Relaxed point defects in BaCN2 (I4/mcm)

Each is one defect in a periodic cell, named by the atoms that it adds and removes. Nearby atoms may have rearranged, and its site needn't be the most stable one. Unless it was free, the lattice is the bulk crystal's, which may come from another functional.

B in place of one C atom (BBa16C15N32, charge -1), loosely relaxed in r2SCAN:
64
Lattice="6.031 6.031 -7.1845 6.031 6.031 7.1845 6.031 -6.031 -7.1845" pbc="T T T"
Ba 12.023 0.066 -12.608
N 9.91 0.882 -10.745
N 12.924 2.152 -10.737
C 12.052 3.025 -10.737
Ba 9.017 3.036 -8.979
Ba 8.981 -2.975 -8.946
N 6.969 -2.056 -7.188
N 9.947 -0.827 -7.188
C 9.072 0.044 -7.187
N 8.202 0.92 -7.187
N 11.18 2.151 -7.187
C 12.053 3.025 -7.186
N 6.884 3.911 -7.183
N 12.926 3.898 -7.184
N 9.932 5.144 -7.189
N 15.904 5.129 -7.185
C 9.059 6.019 -7.186
C 15.034 6.005 -7.185
Ba 8.981 -2.977 -5.425
Ba 6.05 -0.049 -5.43
Ba 9.021 3.035 -5.393
Ba 12.039 6.058 -5.391
N 5.148 -2.132 -3.553
N 8.165 -0.864 -3.566
C 9.038 0.009 -3.594
N 3.88 0.883 -3.591
N 9.91 0.882 -3.622
N 6.895 2.151 -3.595
N 12.927 2.151 -3.635
C 6.022 3.025 -3.593
C 12.055 3.024 -3.635
N 5.148 3.899 -3.59
N 11.182 3.898 -3.634
N 8.166 5.165 -3.594
N 14.197 5.167 -3.626
C 9.038 6.04 -3.593
C 15.069 6.04 -3.593
N 9.911 6.914 -3.592
N 12.927 8.182 -3.597
Ba 6.011 0.027 -1.797
Ba 12.022 0.065 -1.763
Ba 9.095 2.996 -1.753
Ba 6.035 6.022 -1.796
Ba 12.083 5.982 -1.759
Ba 9.053 9.043 -1.8
N 8.128 0.845 0
N 2.157 0.859 0
N 11.105 2.076 0
N 5.137 2.162 -0.003
C 6.022 3.024 -0.001
B 12.052 3.026 -0.002
N 6.907 3.885 0.001
N 9.888 5.19 -0.003
C 9.017 6.061 -0.001
N 8.143 6.935 0.002
N 11.193 8.17 -0.004
C 12.054 9.056 -0.001
Ba 9.095 2.996 1.751
Ba 6.032 6.023 1.794
Ba 9.056 9.042 1.798
C 6.022 3.025 3.59
N 5.149 3.899 3.592
N 8.165 5.166 3.589
C 9.038 6.04 3.592

B in place of one C atom (BBa16C15N32, charge +1), relaxed in r2SCAN:
64
Lattice="6.031 6.031 -7.1845 6.031 6.031 7.1845 6.031 -6.031 -7.1845" pbc="T T T"
Ba 12.068 0.103 -12.582
N 9.916 0.876 -10.748
N 12.92 2.158 -10.709
C 12.046 3.033 -10.744
Ba 8.941 -3.021 -8.969
Ba 9.063 3.042 -8.951
N 6.582 -2.228 -7.189
N 9.875 -0.919 -7.186
C 9.02 -0.029 -7.185
N 8.161 0.861 -7.184
N 11.237 2.092 -7.188
C 6.036 3.021 -7.185
C 12.111 2.966 -7.186
N 12.983 3.842 -7.184
N 6.897 3.906 -7.184
N 9.934 5.141 -7.188
N 15.998 5.203 -7.188
C 9.06 6.015 -7.187
Ba 8.944 -3.021 -5.401
Ba 9.063 3.039 -5.422
Ba 12.038 6.022 -5.414
Ba 6.121 0.09 -5.292
N 12.921 2.155 -3.665
N 5.142 -2.124 -3.591
N 8.171 -0.871 -3.568
C 9.047 -0.001 -3.595
N 3.88 0.883 -3.596
N 9.916 0.875 -3.621
N 6.874 2.17 -3.594
C 6 3.045 -3.592
C 12.048 3.03 -3.628
N 5.129 3.917 -3.59
N 11.175 3.904 -3.595
N 8.163 5.165 -3.591
N 14.202 5.16 -3.625
C 9.038 6.038 -3.587
C 15.078 6.03 -3.594
N 9.909 6.915 -3.588
N 12.908 8.204 -3.596
Ba 8.946 2.928 -1.887
Ba 12.153 6.12 -1.897
Ba 6.008 -0.01 -1.768
Ba 12.07 0.101 -1.789
Ba 6.019 5.993 -1.805
Ba 9.085 9.066 -1.807
C 9.076 0.027 -0.002
N 2.158 0.857 -0.002
N 8.186 0.887 -0.002
N 5.144 2.146 -0.002
N 11.286 2.464 0.001
C 6.027 3.009 -0.001
N 6.916 3.872 0
B 11.215 3.862 -0.001
N 10.183 4.885 -0.003
C 9.304 5.776 -0.003
N 8.455 6.629 -0.001
N 11.205 8.163 -0.002
Ba 6.012 5.988 1.808
Ba 9.09 9.065 1.805
Ba 8.951 2.921 1.888
C 6.002 3.048 3.588
N 5.131 3.919 3.588
N 8.165 5.164 3.586
C 9.039 6.037 3.585

B in place of one C atom (BBa16C15N32, charge +3), loosely relaxed in r2SCAN:
64
Lattice="6.031 6.031 -7.1845 6.031 6.031 7.1845 6.031 -6.031 -7.1845" pbc="T T T"
C 9.049 -0.001 -10.777
N 9.92 0.876 -10.772
N 12.933 2.145 -10.783
Ba 12.008 -0.008 -8.99
Ba 9.115 3.044 -8.971
Ba 15.089 3.079 -8.997
N 6.415 -2.462 -7.207
N 9.844 -0.962 -7.186
C 9.001 -0.059 -7.185
N 8.155 0.846 -7.185
N 11.226 2.105 -7.186
C 6.033 3 -7.184
C 12.101 2.978 -7.185
N 6.933 3.846 -7.183
N 12.972 3.855 -7.184
N 9.899 5.176 -7.184
N 16.044 5.238 -7.187
Ba 12.008 -0.008 -5.371
Ba 9.115 3.04 -5.396
Ba 15.09 3.075 -5.375
Ba 6.094 5.976 -5.367
Ba 12.031 5.958 -5.41
Ba 6.141 0.239 -5.266
N 5.175 -2.15 -3.956
C 6.039 -3.019 -3.773
N 8.171 -0.871 -3.594
C 9.048 0 -3.596
N 3.897 0.87 -3.621
N 9.918 0.878 -3.598
N 12.931 2.144 -3.586
N 6.866 2.174 -3.604
C 5.992 3.05 -3.598
N 5.125 3.921 -3.592
N 8.185 5.146 -3.565
N 14.202 5.16 -3.598
C 9.057 6.022 -3.562
N 9.927 6.9 -3.565
N 12.901 8.21 -3.591
C 12.071 3.011 -3.395
N 11.211 3.88 -3.194
Ba 8.806 2.895 -1.917
Ba 12.174 6.277 -1.917
Ba 6.003 -0.072 -1.779
Ba 3.066 2.951 -1.827
C 2.995 0.022 0
C 9.106 0.045 -0.001
N 2.122 0.898 -0.001
N 8.197 0.886 0.001
N 5.198 2.112 -0.002
N 11.526 2.63 -0.001
C 6.042 3.014 -0.001
N 6.894 3.913 0
B 11.069 4.005 -0.021
N 10.093 4.932 -0.006
C 9.227 5.847 -0.007
N 8.394 6.695 -0.005
N 11.166 8.178 0
Ba 3.072 2.954 1.825
Ba 8.815 2.902 1.907
C 5.994 3.053 3.592
N 5.124 3.921 3.592
N 8.186 5.146 3.557
C 9.058 6.023 3.558
Ba 6.093 5.978 5.355

B in place of one C atom (BBa16C15N32, atomic moments summing to 0.7 μB), relaxed in r2SCAN:
64
Lattice="6.031 6.031 -7.1845 6.031 6.031 7.1845 6.031 -6.031 -7.1845" pbc="T T T"
Ba 12.04 0.009 -12.577
N 9.911 0.883 -10.77
N 12.927 2.15 -10.788
Ba 9.047 -3.001 -8.984
Ba 12.053 0.015 -8.981
Ba 9.038 3.026 -8.979
Ba 15.064 3.026 -8.981
N 6.963 -2.063 -7.193
N 9.932 -0.845 -7.185
C 9.058 0.029 -7.186
N 8.186 0.904 -7.187
N 11.181 2.15 -7.187
C 12.053 3.024 -7.186
N 6.894 3.9 -7.178
N 12.926 3.898 -7.184
N 15.92 5.145 -7.185
N 9.909 5.168 -7.183
C 15.048 6.02 -7.186
Ba 9.035 -2.996 -5.394
Ba 6.025 0.022 -5.387
Ba 12.054 0.011 -5.391
Ba 9.04 3.024 -5.391
Ba 15.068 3.024 -5.391
Ba 12.054 6.034 -5.388
C 6.023 -3.006 -3.597
N 5.151 -2.132 -3.59
N 8.165 -0.865 -3.594
C 9.038 0.008 -3.593
N 3.88 0.883 -3.591
N 9.911 0.882 -3.593
N 6.902 2.158 -3.578
N 12.925 2.151 -3.597
C 6.03 3.033 -3.591
C 12.052 3.025 -3.591
N 5.157 3.907 -3.603
N 11.179 3.9 -3.584
N 8.165 5.166 -3.597
N 14.196 5.165 -3.602
C 9.038 6.04 -3.594
C 15.069 6.04 -3.593
N 9.911 6.915 -3.591
N 12.918 8.173 -3.584
Ba 6.022 0.007 -1.799
Ba 12.051 -0.003 -1.798
Ba 9.04 3.016 -1.793
Ba 12.066 6.039 -1.797
C 3.005 0.011 0.005
N 2.132 0.885 0.009
N 8.143 0.862 -0.002
N 11.112 2.081 0.006
N 5.146 2.153 0.003
C 6.022 3.024 -0.001
B 12.053 3.025 -0.001
N 6.898 3.896 -0.006
N 9.912 5.165 -0.011
C 9.038 6.038 -0.008
N 8.165 6.912 -0.004
N 11.182 8.18 -0.009
C 12.053 9.056 -0.001
Ba 9.027 3.02 1.796
C 6.014 3.017 3.588
N 5.142 3.891 3.576
N 8.165 5.166 3.59
C 9.038 6.04 3.592

B in place of one C atom (BBa16C15N32, charge +2, atomic moments summing to 0.7 μB), loosely relaxed in r2SCAN:
64
Lattice="6.031 6.031 -7.1845 6.031 6.031 7.1845 6.031 -6.031 -7.1845" pbc="T T T"
N 9.916 0.871 -10.769
N 12.92 2.151 -10.754
Ba 12.015 -0.018 -9
Ba 9.09 3.036 -8.97
Ba 15.088 3.059 -8.999
N 6.464 -2.394 -7.19
N 9.855 -0.951 -7.186
C 9.005 -0.055 -7.185
N 8.151 0.841 -7.184
N 11.228 2.095 -7.187
C 6.033 3.002 -7.185
C 12.102 2.969 -7.186
N 12.974 3.845 -7.184
N 6.911 3.869 -7.183
N 9.91 5.159 -7.186
N 16.021 5.218 -7.189
Ba 12.016 -0.022 -5.369
Ba 9.087 3.034 -5.403
Ba 15.09 3.059 -5.372
Ba 6.07 6.041 -5.365
Ba 12.037 5.98 -5.413
Ba 6.123 0.154 -5.275
N 5.144 -2.132 -3.702
C 6.017 -3.006 -3.635
N 8.169 -0.877 -3.59
C 9.045 -0.006 -3.594
N 3.881 0.876 -3.612
N 9.915 0.871 -3.598
N 12.919 2.149 -3.622
N 6.871 2.169 -3.596
C 5.997 3.044 -3.593
C 12.047 3.023 -3.553
N 5.127 3.915 -3.59
N 8.165 5.155 -3.576
N 14.2 5.154 -3.603
C 9.04 6.029 -3.571
C 15.077 6.024 -3.594
N 9.911 6.906 -3.571
N 12.902 8.201 -3.592
N 11.174 3.897 -3.484
Ba 8.876 2.91 -1.921
Ba 12.156 6.185 -1.913
Ba 6.006 -0.053 -1.774
Ba 2.998 2.965 -1.814
C 3.006 0.003 -0.001
C 9.094 0.036 -0.004
N 2.133 0.878 0
N 8.199 0.891 -0.003
N 5.17 2.128 -0.003
N 11.446 2.581 0
C 6.036 3.007 -0.002
N 6.909 3.887 0
B 11.115 3.958 -0.003
N 10.122 4.927 -0.002
C 9.246 5.826 -0.002
N 8.403 6.674 -0.001
N 11.186 8.158 -0.002
Ba 2.999 2.965 1.811
Ba 8.88 2.906 1.919
C 5.997 3.046 3.592
N 5.127 3.916 3.591
N 8.166 5.156 3.568
C 9.041 6.03 3.567
Ba 6.073 6.04 5.361
